Relaxed point defects in Ca3Al2P4 (C2/c)

Each is one defect in a periodic cell, named by the atoms that it adds and removes. Nearby atoms may have rearranged, and its site needn't be the most stable one. Unless it was free, the lattice is the bulk crystal's, which may come from another functional.

One interstitial H atom (Al12Ca18HP24, charge +1), loosely relaxed in r2SCAN:
55
Lattice="0 -9.8215 0 -6.2818 -4.9107 -6.5366 12.6649 0 -6.3064" pbc="T T T"
Ca 6.364 -10.767 -11.229
Al 2.617 -13.525 -10.238
Al 8.943 -8.629 -10.17
P 4.375 -8.987 -10.057
P 4.915 -13.039 -9.792
Ca 4.829 -6.199 -9.773
P 1.48 -11.524 -9.517
Ca 1.56 -8.552 -9.489
P 7.778 -6.637 -9.453
Ca 7.761 -3.666 -9.422
P 8.382 -10.706 -9.205
P 2.027 -5.753 -9.241
Al 3.775 -11.038 -9.062
Al 10.048 -6.235 -8.94
Ca 0.053 -13.765 -8.056
Ca 6.359 -8.884 -8.002
Al -3.71 -10.999 -7.08
Al 2.63 -6.127 -7
Al 8.92 -11.046 -6.94
P 4.38 -10.666 -6.819
P -1.951 -5.705 -6.808
P 10.692 -5.742 -6.763
Ca -1.472 -8.523 -6.683
P -1.407 -11.481 -6.604
Ca 4.841 -3.64 -6.592
Ca 11.137 -8.561 -6.488
P 4.921 -6.611 -6.55
P 11.223 -1.717 -6.536
P -4.883 -13.006 -6.38
Ca 1.566 -11.088 -6.26
P 1.48 -8.132 -6.278
Ca -4.802 -6.17 -6.325
P 7.775 -3.227 -6.23
P -4.308 -8.956 -6.101
Ca 7.848 -6.19 -6.146
Al -2.614 -13.427 -5.997
P 8.319 -8.991 -5.95
P 2.021 -4.066 -6.007
Al 3.781 -8.61 -5.823
Al 10.07 -3.693 -5.764
Ca 0.127 -5.929 -4.848
Ca 6.336 -0.963 -4.753
Al 2.62 -3.678 -3.766
P -1.999 -4.196 -3.744
P 4.352 -8.978 -3.562
Ca -1.439 -11.017 -3.473
P -1.416 -8.129 -3.398
Ca 4.836 -6.176 -3.353
P 4.903 -3.189 -3.26
Ca 1.544 -8.551 -3.018
P 1.454 -1.697 -3.04
P 2.021 -5.743 -2.79
H -2.287 -3.29 -2.644
Al 3.752 -1.198 -2.556
Ca 0.053 -3.963 -1.607

One interstitial H atom (Al12Ca18HP24, charge -1), loosely relaxed in r2SCAN:
55
Lattice="0 -9.8215 0 -6.2818 -4.9107 -6.5366 12.6649 0 -6.3064" pbc="T T T"
Ca 6.373 -10.754 -11.224
Al 2.645 -13.512 -10.244
P 4.364 -8.954 -10.027
P 4.935 -13.023 -9.787
Ca 4.901 -6.171 -9.8
P 1.498 -11.518 -9.541
Ca 1.527 -8.551 -9.496
P 7.832 -6.64 -9.482
Ca 7.874 -3.658 -9.478
P 2.057 -5.761 -9.276
Al 3.786 -11.028 -9.08
P 8.294 -10.691 -9.13
Al 10.076 -6.081 -8.971
Ca 0.035 -13.819 -8.12
Ca 6.389 -8.842 -8.028
Al -3.711 -11.026 -7.128
Al 2.61 -6.135 -7.018
Al 8.914 -11.023 -6.913
P -1.935 -5.814 -6.917
P -1.393 -11.598 -6.847
P 4.378 -10.669 -6.842
P 10.665 -5.701 -6.721
P 4.905 -6.61 -6.559
Ca 4.837 -3.643 -6.562
Ca 11.153 -8.514 -6.528
P 11.217 -1.669 -6.466
P -4.842 -13.034 -6.377
Ca -1.518 -8.685 -6.378
Ca 1.529 -11.108 -6.311
P 1.459 -8.141 -6.304
Ca -4.767 -6.193 -6.302
P -4.405 -8.966 -6.17
Ca 7.848 -6.157 -6.21
P 7.773 -3.202 -6.188
P 1.99 -4.076 -6.051
Al -2.534 -3.713 -5.978
P 8.316 -8.958 -5.939
Al 3.759 -8.62 -5.858
Al 10.07 -3.662 -5.735
H -2.4 -9.898 -4.777
Ca 0.008 -5.872 -4.843
Ca 6.337 -0.958 -4.784
Al -3.519 -8.804 -3.969
Al 2.596 -3.699 -3.808
P -1.974 -4.045 -3.712
P 4.338 -9.006 -3.617
P 4.891 -3.224 -3.374
Ca -1.496 -11.082 -3.339
Ca 4.82 -6.198 -3.314
P -1.356 -7.999 -3.243
P 1.448 -1.704 -3.097
Ca 1.535 -8.553 -3.032
P 1.992 -5.751 -2.839
Al 3.748 -1.249 -2.621
Ca -0.03 -3.945 -1.66

One interstitial H atom (Al12Ca18HP24, atomic moments summing to 0.3 μB), loosely relaxed in r2SCAN:
55
Lattice="0 -9.8215 0 -6.2818 -4.9107 -6.5366 12.6649 0 -6.3064" pbc="T T T"
Ca 6.365 -10.767 -11.232
Al 2.635 -13.517 -10.241
Al 8.945 -8.619 -10.171
P 4.376 -8.981 -10.061
P 4.932 -13.026 -9.781
Ca 4.861 -6.181 -9.796
P 1.485 -11.523 -9.518
Ca 1.559 -8.551 -9.506
P 7.805 -6.618 -9.446
Ca 7.874 -3.647 -9.442
P 8.352 -10.675 -9.189
P 2.041 -5.749 -9.246
Al 3.778 -11.033 -9.06
Ca 0.043 -13.772 -8.058
Ca 6.36 -8.874 -8.005
Al -3.708 -11.01 -7.081
Al 2.629 -6.124 -7.004
Al 8.934 -11.056 -6.943
P -1.966 -5.725 -6.857
P 4.377 -10.668 -6.814
P 10.686 -5.745 -6.768
Ca -1.485 -8.527 -6.691
P -1.405 -11.493 -6.622
P 4.922 -6.612 -6.552
Ca 4.856 -3.643 -6.584
Ca 11.153 -8.563 -6.478
P 11.233 -1.68 -6.456
P -4.864 -13.015 -6.378
P 1.474 -8.123 -6.291
Ca -4.791 -6.172 -6.335
Ca 1.543 -11.083 -6.241
Ca 7.858 -6.188 -6.174
P 7.774 -3.217 -6.191
P -4.312 -8.965 -6.104
Al -2.58 -13.46 -5.964
P 2.023 -4.063 -6.017
P 8.322 -8.99 -5.949
Al 3.772 -8.609 -5.831
Al 10.076 -3.688 -5.78
Ca 0.078 -5.905 -4.856
Ca 6.341 -0.958 -4.755
P -1.921 -4.162 -3.765
Al 2.604 -3.69 -3.77
P 4.344 -8.981 -3.575
Ca -1.502 -11.11 -3.398
P -1.414 -8.151 -3.399
Ca 4.823 -6.178 -3.337
P 4.896 -3.212 -3.296
P 1.443 -1.699 -3.06
Ca 1.525 -8.554 -3.018
P 1.997 -5.743 -2.786
Al -2.567 -6.206 -2.673
Al 3.742 -1.217 -2.582
H -2.407 -3.322 -2.54
Ca 0.001 -3.94 -1.607
